Relaxed point defects in LiTlZn4Mg2S8 (Pmn21)

Each is one defect in a periodic cell, named by the atoms that it adds and removes. Nearby atoms may have rearranged, and its site needn't be the most stable one. Unless it was free, the lattice is the bulk crystal's, which may come from another functional.

Tl in place of one S atom (Li4Mg8S31Tl5Zn16, charge -1, atomic moments summing to 1.4 μB), loosely relaxed in r2SCAN+rVV10:
64
Lattice="-7.7701 0 6.3808 -7.7701 0 -6.3808 0 -13.582 0" pbc="T T T"
Li -7.712 -12.454 -6.173
S -5.602 -2.497 -4.202
S -9.703 -9.136 -4.061
S -9.743 -2.447 -4.066
S -5.848 -9.202 -4.045
S -7.76 -5.69 -4.033
S -7.757 -12.559 -3.816
Zn -9.745 -4.58 -3.37
Zn -5.77 -4.594 -3.402
Zn -9.591 -11.344 -3.243
Mg -7.758 -7.975 -3.23
Zn -5.94 -11.383 -3.131
Tl -7.571 -1.628 -2.566
S -11.776 -1.359 -1.086
S -9.725 -4.637 -1.004
S -5.795 -4.587 -1.027
S -13.615 -4.514 -1
S -1.953 -4.468 -0.965
S -13.737 -11.228 -0.851
S -9.562 -11.018 -0.929
S -3.803 -8.03 -0.85
S -3.74 -1.234 -0.892
S -1.784 -11.243 -0.763
S -11.776 -7.969 -0.832
S -7.726 -7.946 -0.77
S -6.024 -11.262 -0.748
Zn -5.716 -9.04 -0.102
Zn -9.818 -8.902 -0.126
Mg -11.717 -5.683 -0.088
Mg -3.842 -5.71 -0.124
Zn -10.336 -2.677 -0.058
Zn -5.331 -2.586 -0.076
Zn -13.625 -2.356 -0.071
Tl -8.337 -13.496 0.028
Tl -3.88 -12.404 0.011
Zn -13.66 -9.135 0.001
Zn -1.884 -9.089 0.009
Mg -7.746 -5.621 -0.03
Zn -1.857 -2.34 0.06
Tl -11.641 -12.494 0.167
Li -7.829 -10.484 0.832
S -9.893 -2.469 2.108
S -5.682 -2.434 2.103
S -9.657 -9.137 2.242
S -5.851 -9.119 2.253
S -11.615 -5.766 2.342
S -3.902 -5.715 2.309
S -7.769 -5.632 2.384
S -7.749 -12.176 2.492
S -3.855 -12.401 2.553
S -11.664 -12.403 2.879
Li -3.841 -1.207 2.948
Zn -5.794 -4.521 3.046
Mg -11.645 -8.061 3.089
Mg -3.895 -7.996 3.113
Zn -9.741 -4.536 3.074
Li -11.646 -1.202 3.086
Mg -7.762 -7.924 3.166
Zn -9.717 -11.28 3.304
Zn -5.754 -11.271 3.254
Tl -7.797 -1.221 3.311
S -7.775 -7.958 5.595
S -7.752 -1.144 5.934
Mg -7.784 -5.624 6.292

Tl in place of one S atom (Li4Mg8S31Tl5Zn16, charge -3), relaxed in r2SCAN+rVV10:
64
Lattice="-7.7701 0 6.3808 -7.7701 0 -6.3808 0 -13.582 0" pbc="T T T"
S -5.813 -9.167 -4.08
S -5.758 -2.421 -4.094
S -9.669 -9.037 -4.049
S -7.766 -5.654 -4.044
S -9.925 -2.43 -4.007
S -7.653 -12.421 -3.95
Zn -9.767 -4.578 -3.404
Zn -9.543 -11.314 -3.308
Zn -5.806 -4.514 -3.322
Mg -7.699 -7.939 -3.221
S -3.82 -12.329 -3.057
Zn -5.902 -11.299 -3.065
Tl -7.778 -1.312 -2.593
S -11.846 -1.412 -1.199
S -9.723 -4.779 -1.066
S -9.509 -11.129 -1.016
S -13.583 -4.553 -0.958
S -1.92 -4.499 -0.976
S -13.402 -11.306 -0.856
S -5.824 -4.548 -0.946
S -11.693 -7.974 -0.817
S -3.758 -8.027 -0.83
S -7.679 -7.917 -0.774
S -3.794 -1.394 -0.795
S -6.035 -11.174 -0.724
S -1.543 -11.174 -0.709
Tl -3.799 -12.365 -0.263
Zn -9.746 -9.032 -0.235
Zn -10.475 -2.813 -0.244
Mg -3.842 -5.697 -0.149
Zn -13.562 -9.226 -0.047
Zn -5.7 -9.025 -0.032
Zn -1.803 -9.045 0.031
Mg -11.702 -5.725 -0.015
Mg -7.75 -5.631 0.015
Zn -13.576 -2.369 -0.015
Li -15.232 -12.486 0.096
Zn -5.36 -2.617 0.22
Zn -1.823 -2.369 0.15
Tl -11.341 -12.722 0.408
Tl -8.247 -0.471 0.498
Li -7.882 -10.808 0.62
S -10.049 -2.672 1.917
S -9.638 -9.106 2.191
S -6.193 -2.263 2.225
S -5.727 -9.046 2.301
S -3.994 -5.608 2.279
S -3.746 -12.378 2.362
S -11.706 -5.8 2.415
S -7.775 -5.679 2.421
S -7.581 -12.067 2.491
Li -4.128 -1.179 2.851
Mg -11.613 -8.096 3.114
Mg -7.71 -7.985 3.148
Mg -3.838 -7.862 3.137
Zn -9.763 -4.596 3.055
Zn -5.893 -4.368 3.086
Li -11.685 -1.264 3.114
Zn -5.566 -11.249 3.243
Zn -9.551 -11.168 3.349
Tl -8.891 -0.693 3.719
S -7.671 -7.973 5.579
S -7.708 -1.22 6.03
Mg -7.756 -5.653 6.278

Tl in place of one S atom (Li4Mg8S31Tl5Zn16, charge +2, atomic moments summing to 0.7 μB), loosely relaxed in r2SCAN+rVV10:
64
Lattice="-7.7701 0 6.3808 -7.7701 0 -6.3808 0 -13.582 0" pbc="T T T"
Li -7.754 -12.497 -6.296
S -9.915 -2.46 -4.124
S -5.675 -2.449 -4.123
S -9.708 -9.163 -4.044
S -5.813 -9.163 -4.043
S -7.753 -12.414 -3.928
S -7.781 -5.657 -3.946
Zn -9.764 -4.592 -3.293
Zn -5.804 -4.583 -3.29
Zn -9.642 -11.319 -3.194
Zn -5.864 -11.319 -3.19
Mg -7.761 -7.978 -3.225
Li -3.936 -1.169 -3.223
Tl -7.808 -1.384 -3.072
S -13.599 -4.5 -0.898
S -9.72 -4.507 -0.922
S -5.834 -4.509 -0.92
S -1.955 -4.502 -0.899
S -13.717 -11.261 -0.838
S -9.572 -11.271 -0.816
S -5.931 -11.259 -0.812
S -1.792 -11.259 -0.838
S -11.718 -8.019 -0.822
S -7.759 -8.021 -0.757
S -3.793 -8.017 -0.822
S -11.71 -1.208 -0.834
S -3.851 -1.206 -0.842
Tl -7.736 -13.496 -0.218
Zn -9.805 -9.017 -0.102
Zn -5.707 -9.006 -0.098
Mg -11.677 -5.708 -0.065
Mg -3.876 -5.707 -0.063
Zn -13.63 -9.105 0.015
Zn -1.878 -9.102 0.015
Mg -7.778 -5.665 -0.016
Zn -13.641 -2.353 -0.03
Zn -1.931 -2.358 -0.029
Tl -11.692 -12.398 0.089
Tl -3.814 -12.398 0.091
Zn -10.215 -2.577 0.12
Zn -5.349 -2.571 0.116
Li -7.752 -10.475 0.898
S -9.644 -9.197 2.257
S -5.878 -9.202 2.259
S -9.839 -2.398 2.336
S -5.739 -2.396 2.33
S -11.634 -5.696 2.378
S -3.935 -5.702 2.38
S -7.782 -5.644 2.41
S -7.755 -12.384 2.47
S -11.658 -12.441 2.603
S -3.849 -12.446 2.603
Mg -11.609 -8.017 3.111
Mg -3.914 -8.022 3.112
Zn -9.739 -11.327 3.241
Zn -5.766 -11.333 3.242
Mg -7.761 -7.944 3.194
Zn -9.729 -4.592 3.162
Zn -5.838 -4.589 3.162
Tl -7.789 -1.257 3.244
Li -3.874 -1.174 3.167
S -7.754 -7.981 5.625
S -7.788 -1.198 5.729
Mg -7.777 -5.649 6.372

Li in place of one Mg atom (Li9Mg15S64Tl8Zn32, charge -1), relaxed in r2SCAN+rVV10:
128
Lattice="7.7701 0 12.7617 -7.7701 0 12.7617 7.7701 -13.582 0" pbc="T T T"
S 5.831 -9.117 2.317
S 2.053 -2.37 2.317
S 7.77 -12.333 2.398
S 3.891 -5.623 2.42
Zn 5.824 -11.269 3.176
Mg 3.892 -7.945 3.159
Zn 1.958 -4.533 3.164
Tl 0.001 -1.169 3.19
S 5.932 -11.219 5.511
S 9.607 -11.22 5.516
S 1.944 -4.472 5.501
S 5.82 -4.468 5.514
S 3.885 -7.967 5.612
S 7.769 -7.967 5.614
S 3.888 -1.255 5.588
S 0.001 -1.176 5.735
Tl 3.885 -12.422 6.388
Li 7.769 -12.45 6.389
Zn 1.943 -9.055 6.367
Zn 5.829 -9.057 6.362
Mg 0.001 -5.634 6.365
Mg 3.885 -5.64 6.363
Zn -1.937 -2.314 6.38
Zn 1.941 -2.313 6.377
S 1.931 -9.104 8.699
S 5.825 -9.112 8.701
S 9.713 -9.112 8.701
S -2.045 -2.369 8.7
S 2.047 -2.37 8.698
S 5.723 -2.367 8.709
S 7.768 -12.342 8.78
S 0.001 -5.61 8.789
S 3.883 -5.627 8.803
S 7.771 -5.616 8.803
S 3.882 -12.405 8.934
S 11.656 -12.407 8.934
Mg 7.769 -7.94 9.548
Zn 1.937 -11.264 9.566
Zn 5.831 -11.276 9.567
Zn 9.707 -11.277 9.564
Mg -0.001 -7.915 9.596
Mg 3.877 -7.946 9.564
Zn -1.933 -4.527 9.601
Zn 1.935 -4.527 9.602
Zn 5.821 -4.534 9.558
Tl 0.002 -1.182 9.594
Li -3.878 -1.139 9.58
Li 3.879 -1.139 9.579
S 1.837 -11.22 11.892
S 5.933 -11.218 11.895
S 9.605 -11.218 11.893
S -1.898 -4.491 11.893
S 1.9 -4.491 11.894
S 5.819 -4.485 11.893
S 9.722 -4.485 11.891
S 3.881 -7.97 12.005
S 7.771 -7.965 11.996
S 11.659 -7.968 12.004
S 0 -7.94 12.006
S -3.874 -1.261 11.97
S 3.88 -1.262 11.969
S 0.004 -1.168 12.131
S 7.774 -1.183 12.124
Zn 5.819 -9.056 12.739
Zn 9.725 -9.057 12.739
Zn -1.897 -9.032 12.727
Zn 1.896 -9.035 12.729
Mg -3.828 -5.625 12.725
Mg 3.828 -5.627 12.726
Mg 7.771 -5.636 12.738
Zn -1.921 -2.369 12.738
Zn 1.93 -2.369 12.738
Zn -5.814 -2.32 12.746
Zn 5.823 -2.319 12.745
Li -0.002 -12.449 12.763
Tl 3.882 -12.43 12.759
Li 7.769 -12.449 12.769
Tl 11.655 -12.43 12.759
Li 0 -5.64 12.768
S 1.937 -9.118 15.08
S 5.829 -9.113 15.078
S 9.709 -9.114 15.079
S -2.056 -2.372 15.081
S 2.058 -2.373 15.082
S 5.719 -2.369 15.079
S 7.77 -12.338 15.163
S 0.002 -5.618 15.183
S 3.884 -5.623 15.183
S 7.773 -5.615 15.184
S 3.884 -12.411 15.312
S 11.652 -12.411 15.313
Zn 1.945 -11.269 15.943
Zn 5.827 -11.279 15.938
Zn 9.711 -11.278 15.943
Mg -0.001 -7.909 15.908
Mg 3.875 -7.946 15.921
Mg 7.769 -7.941 15.923
Zn -1.898 -4.547 15.92
Zn 1.903 -4.548 15.92
Zn 5.819 -4.533 15.923
Tl 0.001 -1.189 15.936
Li -3.88 -1.139 15.955
Li 3.882 -1.139 15.955
S 5.933 -11.216 18.271
S 9.607 -11.217 18.275
S 1.952 -4.468 18.276
S 5.829 -4.471 18.262
S 3.885 -7.968 18.375
S 7.771 -7.962 18.369
S 3.887 -1.254 18.35
S 0.001 -1.176 18.495
Li 7.769 -12.451 19.145
Tl 3.888 -12.423 19.149
Zn 1.94 -9.056 19.125
Zn 5.829 -9.055 19.128
Mg 0.001 -5.634 19.108
Mg 3.888 -5.641 19.122
Zn -1.934 -2.313 19.14
Zn 1.939 -2.313 19.136
S 7.767 -12.332 21.538
S 5.838 -9.105 21.46
S 2.05 -2.367 21.468
S 3.889 -5.627 21.562
Zn 5.829 -11.264 22.331
Mg 3.892 -7.946 22.324
Zn 1.952 -4.533 22.316
Tl 0.002 -1.164 22.34
S 5.93 -11.218 24.655

Li in place of one Zn atom (Li9Mg16S64Tl8Zn31, charge -1), relaxed in r2SCAN+rVV10:
128
Lattice="7.7701 0 12.7617 -7.7701 0 12.7617 7.7701 -13.582 0" pbc="T T T"
S 5.824 -9.109 2.317
S 2.048 -2.363 2.323
S 7.785 -12.319 2.408
S 3.886 -5.621 2.425
Zn 5.833 -11.267 3.171
Mg 3.89 -7.952 3.171
Zn 1.944 -4.521 3.168
Tl 0.003 -1.147 3.193
S 5.938 -11.214 5.505
S 9.605 -11.229 5.542
S 1.947 -4.471 5.505
S 5.825 -4.469 5.508
S 3.884 -7.967 5.616
S 7.765 -7.953 5.625
S 3.889 -1.25 5.592
S 0.002 -1.178 5.747
Li 7.763 -12.451 6.396
Tl 3.893 -12.414 6.391
Zn 1.943 -9.058 6.377
Zn 5.83 -9.057 6.366
Mg 0.002 -5.634 6.364
Mg 3.886 -5.644 6.362
Zn -1.94 -2.308 6.378
Zn 1.946 -2.309 6.376
S 1.941 -9.117 8.698
S 5.831 -9.116 8.695
S 9.713 -9.108 8.701
S -2.047 -2.362 8.706
S 2.047 -2.365 8.705
S 5.728 -2.363 8.707
S 7.77 -12.331 8.785
S 0.001 -5.614 8.802
S 3.885 -5.624 8.8
S 7.77 -5.615 8.814
S 3.895 -12.413 8.929
S 11.656 -12.411 8.941
Zn 1.941 -11.289 9.586
Zn 5.827 -11.269 9.588
Zn 9.715 -11.27 9.567
Mg 3.887 -7.956 9.589
Mg -0.001 -7.945 9.581
Mg 7.766 -7.946 9.558
Zn -1.935 -4.525 9.561
Zn 1.944 -4.531 9.557
Zn 5.822 -4.526 9.559
Tl 0.001 -1.16 9.583
Li -3.885 -1.135 9.593
Li 3.886 -1.14 9.582
S 1.801 -11.245 11.867
S 5.935 -11.222 11.907
S 9.599 -11.219 11.897
S -1.949 -4.451 11.892
S 1.946 -4.475 11.891
S 5.83 -4.458 11.891
S 9.716 -4.465 11.889
S 7.793 -7.955 11.998
S 11.633 -7.966 12.003
S -0.058 -7.923 11.977
S 3.939 -7.939 11.985
S 3.883 -1.25 11.974
S -3.877 -1.231 11.98
S 0.004 -1.175 12.131
S 7.77 -1.178 12.13
Tl 3.824 -12.365 12.75
Zn 9.711 -9.058 12.747
Zn -1.925 -9.022 12.727
Li 1.933 -9.035 12.738
Zn 5.816 -9.035 12.719
Mg -0.011 -5.654 12.733
Mg 3.896 -5.669 12.729
Mg -3.88 -5.641 12.734
Mg 7.77 -5.633 12.738
Zn -5.809 -2.296 12.75
Li 0.01 -12.447 12.769
Li 7.762 -12.448 12.771
Tl 11.657 -12.412 12.762
Zn -1.954 -2.294 12.754
Zn 1.944 -2.321 12.754
Zn 5.828 -2.307 12.754
S 1.942 -9.111 15.119
S 5.841 -9.108 15.075
S 9.713 -9.114 15.085
S -2.05 -2.363 15.087
S 2.051 -2.37 15.084
S 5.727 -2.363 15.086
S 7.775 -12.33 15.163
S -0.002 -5.617 15.193
S 3.889 -5.623 15.19
S 7.772 -5.614 15.189
S 3.889 -12.413 15.309
S 11.657 -12.412 15.312
Zn 5.817 -11.267 15.928
Zn 9.718 -11.275 15.948
Mg 0.025 -7.962 15.924
Mg 3.866 -7.97 15.924
Mg 7.767 -7.944 15.928
Zn -1.934 -4.526 15.928
Zn 1.943 -4.537 15.93
Zn 5.822 -4.526 15.929
Zn 1.97 -11.227 15.961
Tl 0.001 -1.163 15.953
Li -3.885 -1.128 15.957
Li 3.886 -1.137 15.956
S 5.935 -11.215 18.265
S 9.611 -11.217 18.274
S 1.946 -4.473 18.275
S 5.829 -4.469 18.27
S 3.887 -1.251 18.348
S 3.894 -7.964 18.388
S 7.774 -7.956 18.374
S 0.002 -1.177 18.503
Li 7.769 -12.447 19.133
Zn 1.944 -9.056 19.119
Zn 5.831 -9.058 19.126
Mg -0.001 -5.634 19.128
Mg 3.89 -5.644 19.124
Zn -1.94 -2.308 19.142
Zn 1.944 -2.309 19.138
Tl 3.892 -12.415 19.155
S 7.758 -12.334 21.515
S 5.829 -9.116 21.457
S 2.046 -2.36 21.467
S 3.888 -5.623 21.573
Zn 5.831 -11.273 22.334
Mg 3.891 -7.952 22.324
Zn 1.945 -4.521 22.315
Tl 0.001 -1.145 22.348
S 5.935 -11.21 24.66
